Relaxed structures: Pca21 HfO2(110) on F-43m CdS(110)

2 cells of HfO2(110) on 3 of CdS(110), with [1-10] along [1-1-2]; the film is strained by +0.8% and −0.8% in the plane and +0.3% along its normal. The learned potential PET-MAD placed the film on the substrate, for up to three pairs of terminations. DFT then relaxed up to 6 Å on each side of the interface, with the rest of the substrate held and the rest of the film rigid, and the same atoms of each slab alone.

The strained slab of Pca21 HfO2(110) alone (40 Hf and 80 O atoms), relaxed in r2SCAN+rVV10:
120
Lattice="4.1451 5.862 0 -8.2902 5.862 0 0 0 30.24" pbc="T T F"
O 0.723 3.096 6.778
O -3.422 6.027 6.778
O 0.073 7.084 6.82
O -4.072 10.015 6.82
O -1.22 4.592 6.959
O -5.365 7.523 6.959
Hf -1.165 2.506 7.218
Hf -5.31 5.437 7.218
Hf 0.688 5.261 7.26
O 2.603 6.333 7.313
Hf -3.458 8.192 7.26
O -1.542 9.264 7.313
O -2.849 3.219 8.141
O -6.994 6.15 8.141
Hf -2.358 5.236 8.531
Hf -6.503 8.167 8.531
Hf -0.363 8.02 8.567
Hf -4.508 10.951 8.567
O 1.718 4.399 8.884
O -2.427 7.33 8.884
O -0.334 2.408 8.978
O -4.479 5.339 8.978
O -0.301 5.898 8.993
O -4.446 8.829 8.993
O -2.107 4.372 10.41
O 2.936 6.136 10.358
O -6.252 7.303 10.41
O -1.209 9.067 10.358
O 0.915 7.677 10.504
O -3.23 10.608 10.504
Hf 0.944 5.484 10.668
Hf -3.201 8.415 10.668
Hf -1.255 2.442 10.811
Hf -5.4 5.373 10.811
O 0.466 3.603 11.267
O -3.679 6.534 11.267
O -0.744 6.277 11.739
O -4.889 9.207 11.739
Hf -0.22 8.264 12.218
Hf -4.365 11.195 12.218
Hf -2.365 5.235 12.347
Hf -6.51 8.166 12.347
O -0.3 1.561 12.486
O -4.445 4.492 12.486
O -2.3 3.117 12.598
O 1.827 5.521 12.565
O -6.445 6.048 12.598
O -2.318 8.452 12.565
O 0.946 3.307 14.011
O -3.199 6.238 14.011
O 0.044 7.409 14.045
O -4.101 10.34 14.045
O -1.064 4.87 14.123
O -5.209 7.801 14.123
Hf -1.073 2.667 14.262
Hf -5.218 5.598 14.262
Hf 0.932 5.499 14.389
Hf -3.213 8.43 14.389
O 2.632 6.652 14.889
O -1.513 9.582 14.889
O -2.73 3.459 15.347
O -6.875 6.39 15.347
Hf -2.208 5.452 15.845
Hf -6.354 8.383 15.845
Hf -0.208 8.285 15.974
Hf -4.354 11.216 15.974
O 1.857 4.611 16.112
O -2.288 7.542 16.112
O -0.161 2.709 16.192
O -4.306 5.64 16.192
O -0.143 6.167 16.225
O -4.288 9.098 16.225
O 3.103 6.357 17.638
O -1.042 9.287 17.638
O -1.944 4.597 17.672
O -6.089 7.528 17.672
O 1.093 7.92 17.75
O -3.052 10.851 17.75
Hf 1.083 5.717 17.888
Hf -3.062 8.648 17.888
Hf -1.056 2.687 18.015
Hf -5.201 5.618 18.015
O 0.644 3.84 18.516
O -3.501 6.771 18.516
O -0.572 6.512 18.98
O -4.717 9.443 18.98
Hf -0.06 8.532 19.423
Hf -4.205 11.463 19.423
Hf -2.196 5.438 19.57
Hf -6.342 8.369 19.57
O -0.126 1.809 19.735
O -4.271 4.74 19.735
O 1.988 5.751 19.832
O -2.157 8.682 19.832
O -2.146 3.345 19.879
O -6.29 6.276 19.879
O 1.155 3.544 21.25
O -2.99 6.475 21.25
O 0.288 7.663 21.26
O -3.857 10.594 21.26
O -0.915 5.063 21.36
O -5.06 7.994 21.36
Hf -0.875 2.897 21.681
Hf 1.087 5.698 21.708
Hf -5.02 5.828 21.681
Hf -3.058 8.629 21.708
O -1.322 0.977 22.099
O -5.467 3.908 22.099
O -2.439 3.591 22.957
Hf -2.066 5.752 22.98
O -6.584 6.522 22.957
Hf -0.085 8.406 23.018
Hf -6.211 8.683 22.98
Hf -4.23 11.337 23.018
O 2.078 4.847 23.289
O -2.067 7.778 23.289
O 0.154 2.801 23.423
O -3.991 5.732 23.423
O -0.023 6.429 23.465
O -4.168 9.36 23.465

The interface (33 Cd, 40 Hf, 80 O and 33 S atoms), relaxed in r2SCAN+rVV10:
186
Lattice="4.1451 5.862 0 -8.2902 5.862 0 0 0 53.76" pbc="T T F"
S -2.065 1.59 6.819
S -6.21 7.452 6.819
S -2.065 7.452 6.819
Cd 0.007 0.443 7.467
Cd -4.138 6.305 7.467
Cd 0.007 6.305 7.467
Cd -2.067 2.965 8.916
Cd 2.078 2.965 8.916
Cd -2.067 8.827 8.916
S -4.14 4.418 9.085
S 0.005 4.418 9.085
S -4.14 10.28 9.085
S -2.069 1.511 11.056
S -6.214 7.373 11.056
S -2.069 7.373 11.056
Cd 0.003 0.048 11.15
Cd -4.142 5.91 11.15
Cd 0.003 5.91 11.15
Cd -2.072 2.931 13.16
Cd 2.072 2.931 13.16
S -4.145 4.396 13.16
S 0 4.397 13.16
Cd -2.072 8.793 13.16
S -4.145 10.258 13.16
Cd 0 0 15.233
S -2.073 1.466 15.233
Cd -4.145 5.862 15.233
Cd 0 5.862 15.233
S -6.218 7.327 15.233
S -2.073 7.328 15.233
Cd -2.072 2.931 17.305
Cd 2.072 2.931 17.305
S -4.145 4.396 17.305
S 0 4.397 17.305
Cd -2.072 8.793 17.305
S -4.145 10.258 17.305
Cd 0 0 19.378
S -2.073 1.466 19.378
Cd -4.145 5.862 19.378
Cd 0 5.862 19.378
S -6.218 7.327 19.378
S -2.073 7.328 19.378
Cd -2.072 2.931 21.451
Cd 2.072 2.931 21.451
S -4.145 4.396 21.451
S 0 4.397 21.451
Cd -2.072 8.793 21.451
S -4.145 10.258 21.451
Cd -4.209 5.965 23.402
S -2.025 7.216 23.407
S 2.041 7.208 23.434
Cd -8.185 5.977 23.48
Cd 0.01 5.685 23.628
S -6.16 7.541 23.674
Cd -2.12 8.88 25.239
S -4.011 4.183 25.251
Cd -2.02 2.576 25.663
S -0.167 4.25 25.745
S -3.899 10.556 25.672
Cd 2.24 3.343 25.787
Cd -4.429 5.87 26.906
S 1.99 6.461 27.197
S -2.376 7.654 27.435
Cd -0.479 6.141 27.5
S -5.842 7.702 27.809
Cd -7.828 6.186 27.866
O -4.569 4.97 28.973
O -0.491 1.995 29.157
O 0.036 5.653 29.702
Hf -1.901 9.455 29.691
Hf 1.989 6.69 29.787
Hf 0.334 3.601 29.945
O -7.084 5.357 29.912
Hf -3.845 6.704 29.866
O -3.088 2.544 29.983
O 2.197 4.383 30.02
O -3.857 8.765 30.048
O -1.899 7.285 30.127
O -5.196 7.006 31.347
O -1.046 4.037 31.388
O -3.171 5.469 31.505
O 3.12 6.561 31.457
O -1.081 9.542 31.464
O 1.02 2.522 31.556
Hf -1.091 6.188 31.603
Hf -5.197 9.191 31.567
Hf -7.239 6.249 31.729
Hf -3.112 3.372 31.781
O 0.571 7.171 32.203
O -3.658 10.227 32.373
O 1.71 4.594 32.745
O -2.374 7.508 32.768
Hf 0.055 3.409 33.283
Hf -4.093 6.37 33.265
Hf 2.218 6.433 33.384
Hf -1.968 9.379 33.401
O -1.961 2.772 33.512
O -6.077 5.73 33.508
O 0.079 1.227 33.635
O -4.088 4.138 33.626
O -0.864 5.31 33.589
O -4.968 8.258 33.578
O 0.973 6.883 35.04
O -3.172 9.814 35.04
O 0.949 3.435 35.074
O -3.196 6.366 35.074
O 2.974 5.325 35.153
O -1.171 8.256 35.153
Hf -3.242 3.138 35.291
Hf -7.387 6.069 35.291
Hf -1.099 6.165 35.418
Hf -5.244 9.096 35.418
O -1.619 4.178 35.918
O -5.764 7.109 35.918
O -0.396 1.504 36.376
O -4.541 4.435 36.376
Hf 2.043 6.21 36.874
Hf -2.102 9.141 36.874
Hf 0.039 3.381 37.003
Hf -4.106 6.312 37.003
O 0.046 5.589 37.141
O -4.099 8.52 37.141
O -2.978 2.264 37.221
O -7.123 5.195 37.221
O 2.058 4.025 37.254
O -2.087 6.956 37.254
O -1.184 3.833 38.667
O 2.938 6.247 38.701
O -5.329 6.764 38.667
O -1.207 9.178 38.701
O 0.817 2.275 38.779
O -3.328 5.206 38.779
Hf -1.254 5.949 38.917
Hf -5.399 8.881 38.917
Hf -3.255 3.115 39.044
Hf -7.4 6.046 39.044
O 0.37 6.99 39.545
O -3.776 9.921 39.545
O 1.592 4.316 40.002
O -2.553 7.247 40.002
Hf -0.113 3.16 40.501
Hf -4.258 6.091 40.501
Hf 2.028 6.193 40.63
Hf -2.117 9.124 40.63
O -2.11 2.539 40.768
O -0.99 5.076 40.847
O -6.255 5.47 40.768
O -5.135 8.007 40.847
O -0.099 0.975 40.88
O -4.244 3.906 40.88
O 0.774 3.198 42.343
O -3.371 6.129 42.343
O 0.802 6.653 42.294
O -3.343 9.584 42.294
O 2.805 5.082 42.4
O -1.34 8.013 42.4
Hf -3.413 2.915 42.516
Hf -7.558 5.846 42.516
Hf -1.312 5.905 42.648
Hf -5.457 8.836 42.648
O -1.827 3.94 43.227
O -5.972 6.871 43.227
O -0.586 1.302 43.595
O -4.731 4.233 43.595
Hf 1.889 5.98 44.117
Hf -2.256 8.911 44.117
Hf -0.16 3.093 44.435
O -0.127 5.323 44.407
Hf -4.305 6.024 44.435
O -4.272 8.254 44.407
O 1.888 3.821 44.544
O -2.257 6.753 44.544
O 0.897 7.878 44.464
O -3.249 10.809 44.464
O 2.749 6.171 45.886
O -1.396 9.102 45.886
Hf -1.398 5.62 46.003
Hf -5.543 8.551 46.003
O 0.757 2.08 46.068
O -1.373 3.584 46.052
O -3.388 5.011 46.068
O -5.518 6.515 46.052
Hf -3.651 2.845 46.165
Hf -7.796 5.776 46.165
O -0.201 6.927 46.94
O -4.346 9.858 46.94

The strained slab of Pca21 HfO2(110) alone (40 Hf and 80 O atoms), relaxed in r2SCAN+rVV10:
120
Lattice="4.1451 5.862 0 -8.2902 5.862 0 0 0 32" pbc="T T F"
O -0.529 2.075 7.036
O -4.673 5.006 7.037
Hf 2.189 6.675 7.802
Hf -1.956 9.606 7.802
O 2.242 4.295 7.925
O 0.223 5.715 7.915
O -1.903 7.226 7.925
O -3.922 8.646 7.915
Hf 0.312 3.638 7.966
Hf -3.833 6.569 7.966
O -2.987 2.45 8.093
O -7.132 5.381 8.093
O -1.044 4.062 9.419
O -5.189 6.993 9.419
Hf -1.032 6.241 9.536
O 3.091 6.597 9.511
Hf -5.177 9.172 9.536
O -1.054 9.528 9.511
O 1.017 2.533 9.557
O -3.128 5.464 9.557
Hf -3.076 3.347 9.846
Hf -7.221 6.278 9.846
O 0.495 7.252 10.393
O -3.65 10.183 10.393
O 1.734 4.608 10.729
O -2.411 7.539 10.729
Hf 0.069 3.449 11.314
Hf -4.076 6.38 11.314
Hf 2.188 6.436 11.447
Hf -1.957 9.367 11.447
O -1.927 2.783 11.568
O -0.842 5.323 11.62
O -6.072 5.714 11.568
O -4.987 8.254 11.62
O 0.071 1.221 11.676
O -4.074 4.152 11.676
O 0.954 3.437 13.116
O -3.191 6.368 13.116
O 0.978 6.885 13.082
O -3.167 9.816 13.082
O 2.979 5.328 13.195
O -1.166 8.259 13.195
Hf -3.237 3.14 13.333
Hf -7.382 6.071 13.333
Hf -1.094 6.168 13.46
Hf -5.239 9.099 13.46
O -1.614 4.181 13.96
O -5.759 7.112 13.96
O -0.391 1.507 14.418
O -4.536 4.438 14.418
Hf 2.048 6.213 14.916
Hf -2.097 9.144 14.916
Hf 0.044 3.383 15.045
Hf -4.101 6.314 15.045
O 0.051 5.592 15.183
O -4.094 8.523 15.183
O -2.973 2.266 15.263
O 2.063 4.027 15.296
O -7.118 5.197 15.263
O -2.082 6.958 15.296
O -1.179 3.835 16.709
O 2.943 6.249 16.743
O -5.324 6.766 16.709
O -1.202 9.18 16.743
O 0.822 2.278 16.821
O -3.323 5.209 16.821
Hf -1.249 5.952 16.959
Hf -5.394 8.883 16.959
Hf -3.251 3.118 17.087
Hf -7.396 6.049 17.087
O 0.375 6.993 17.587
O -3.771 9.924 17.587
O 1.597 4.319 18.044
O -2.548 7.25 18.044
Hf -0.108 3.163 18.543
Hf -4.253 6.094 18.543
Hf 2.033 6.195 18.672
Hf -2.112 9.126 18.672
O -2.105 2.542 18.81
O -6.25 5.473 18.81
O -0.094 0.977 18.923
O -4.239 3.908 18.923
O -0.985 5.078 18.89
O -5.13 8.009 18.89
O 0.807 6.655 20.336
O -3.338 9.586 20.336
O 0.779 3.201 20.385
O 2.81 5.085 20.443
O -3.366 6.131 20.385
O -1.335 8.016 20.443
Hf -3.408 2.918 20.558
Hf -7.553 5.849 20.558
Hf -1.307 5.908 20.69
Hf -5.452 8.839 20.69
O -1.823 3.943 21.269
O -5.968 6.874 21.269
O -0.582 1.304 21.637
O -4.726 4.235 21.637
Hf 1.894 5.982 22.159
Hf -2.251 8.913 22.159
O -0.122 5.325 22.45
O -4.267 8.256 22.45
Hf -0.155 3.096 22.477
Hf -4.3 6.027 22.477
O 0.901 7.88 22.506
O -3.244 10.811 22.506
O 1.893 3.824 22.587
O -2.252 6.755 22.587
O 2.754 6.173 23.928
O -1.391 9.104 23.928
Hf -1.393 5.622 24.046
Hf -5.538 8.553 24.046
O 0.762 2.083 24.11
O -1.368 3.587 24.095
O -3.383 5.014 24.11
O -5.513 6.518 24.095
Hf -3.646 2.847 24.207
Hf -7.791 5.778 24.207
O -0.197 6.93 24.983
O -4.342 9.861 24.983
